Relaxed structures: Sb4Se3

In Sb4Se3, every Sb atom was replaced by P, As or Bi. Each began in the structure of Sb4Se3, and the atoms and the lattice relaxed within its symmetry.

Sb4Se3 (R-3m), relaxed in r2SCAN+D3(BJ) (VASP):
{"group": "R-3m", "cell": {"a": 4.117, "c": 80.848}, "sites": [["Sb", "6c", 0, 0, 0.0355], ["Sb", "6c", 0, 0, 0.2471], ["Sb", "6c", 0, 0, 0.3177], ["Sb", "6c", 0, 0, 0.4646], ["Se", "6c", 0, 0, 0.1085], ["Se", "6c", 0, 0, 0.1837], ["Se", "6c", 0, 0, 0.4008]]}

Sb4Se3 (R-3m), relaxed in rev-vdW-DF2 (VASP):
{"group": "R-3m", "cell": {"a": 4.161, "c": 79.32}, "sites": [["Sb", "6c", 0, 0, 0.0362], ["Sb", "6c", 0, 0, 0.2475], ["Sb", "6c", 0, 0, 0.3177], ["Sb", "6c", 0, 0, 0.4651], ["Se", "6c", 0, 0, 0.1084], ["Se", "6c", 0, 0, 0.1826], ["Se", "6c", 0, 0, 0.3996]]}

P4Se3 (R-3m), unstable to distortion according to a learned potential, relaxed in r2SCAN+D3(BJ) (VASP):
{"group": "R-3m", "cell": {"a": 3.535, "c": 76.77}, "sites": [["P", "6c", 0, 0, 0.0266], ["P", "6c", 0, 0, 0.2492], ["P", "6c", 0, 0, 0.3212], ["P", "6c", 0, 0, 0.4612], ["Se", "6c", 0, 0, 0.106], ["Se", "6c", 0, 0, 0.1869], ["Se", "6c", 0, 0, 0.3989]]}

P4Se3 (R-3m), unstable to distortion according to a learned potential, relaxed in rev-vdW-DF2 (VASP):
{"group": "R-3m", "cell": {"a": 3.582, "c": 74.927}, "sites": [["P", "6c", 0, 0, 0.0276], ["P", "6c", 0, 0, 0.2509], ["P", "6c", 0, 0, 0.3208], ["P", "6c", 0, 0, 0.461], ["Se", "6c", 0, 0, 0.105], ["Se", "6c", 0, 0, 0.1865], ["Se", "6c", 0, 0, 0.3964]]}

As4Se3 (R-3m), relaxed in r2SCAN+D3(BJ) (VASP):
{"group": "R-3m", "cell": {"a": 3.754, "c": 78.094}, "sites": [["As", "6c", 0, 0, 0.0312], ["As", "6c", 0, 0, 0.2488], ["As", "6c", 0, 0, 0.3187], ["As", "6c", 0, 0, 0.4625], ["Se", "6c", 0, 0, 0.1067], ["Se", "6c", 0, 0, 0.1856], ["Se", "6c", 0, 0, 0.3991]]}

As4Se3 (R-3m), relaxed in rev-vdW-DF2 (VASP):
{"group": "R-3m", "cell": {"a": 3.811, "c": 76.125}, "sites": [["As", "6c", 0, 0, 0.0319], ["As", "6c", 0, 0, 0.25], ["As", "6c", 0, 0, 0.3187], ["As", "6c", 0, 0, 0.4627], ["Se", "6c", 0, 0, 0.1062], ["Se", "6c", 0, 0, 0.1848], ["Se", "6c", 0, 0, 0.3972]]}

Bi4Se3 (R-3m), relaxed in r2SCAN+D3(BJ) (VASP):
{"group": "R-3m", "cell": {"a": 4.261, "c": 82.365}, "sites": [["Bi", "6c", 0, 0, 0.0376], ["Bi", "6c", 0, 0, 0.2462], ["Bi", "6c", 0, 0, 0.3167], ["Bi", "6c", 0, 0, 0.4656], ["Se", "6c", 0, 0, 0.1093], ["Se", "6c", 0, 0, 0.1831], ["Se", "6c", 0, 0, 0.4019]]}

Bi4Se3 (R-3m), relaxed in rev-vdW-DF2 (VASP):
{"group": "R-3m", "cell": {"a": 4.297, "c": 80.907}, "sites": [["Bi", "6c", 0, 0, 0.038], ["Bi", "6c", 0, 0, 0.2466], ["Bi", "6c", 0, 0, 0.3171], ["Bi", "6c", 0, 0, 0.4661], ["Se", "6c", 0, 0, 0.1092], ["Se", "6c", 0, 0, 0.1822], ["Se", "6c", 0, 0, 0.4009]]}

Bi4Se3 (R-3m), held on the lattice of Sb4Se3, relaxed in r2SCAN+D3(BJ) (VASP):
{"group": "R-3m", "cell": {"a": 4.117, "c": 80.878}, "sites": [["Bi", "6c", 0, 0, 0.0379], ["Bi", "6c", 0, 0, 0.2466], ["Bi", "6c", 0, 0, 0.3174], ["Bi", "6c", 0, 0, 0.4663], ["Se", "6c", 0, 0, 0.1095], ["Se", "6c", 0, 0, 0.1815], ["Se", "6c", 0, 0, 0.4006]]}

Bi4Se3 (R-3m), held on the lattice of Sb4Se3, relaxed in rev-vdW-DF2 (VASP):
{"group": "R-3m", "cell": {"a": 4.161, "c": 79.314}, "sites": [["Bi", "6c", 0, 0, 0.0384], ["Bi", "6c", 0, 0, 0.2467], ["Bi", "6c", 0, 0, 0.3178], ["Bi", "6c", 0, 0, 0.4667], ["Se", "6c", 0, 0, 0.1095], ["Se", "6c", 0, 0, 0.1806], ["Se", "6c", 0, 0, 0.3998]]}
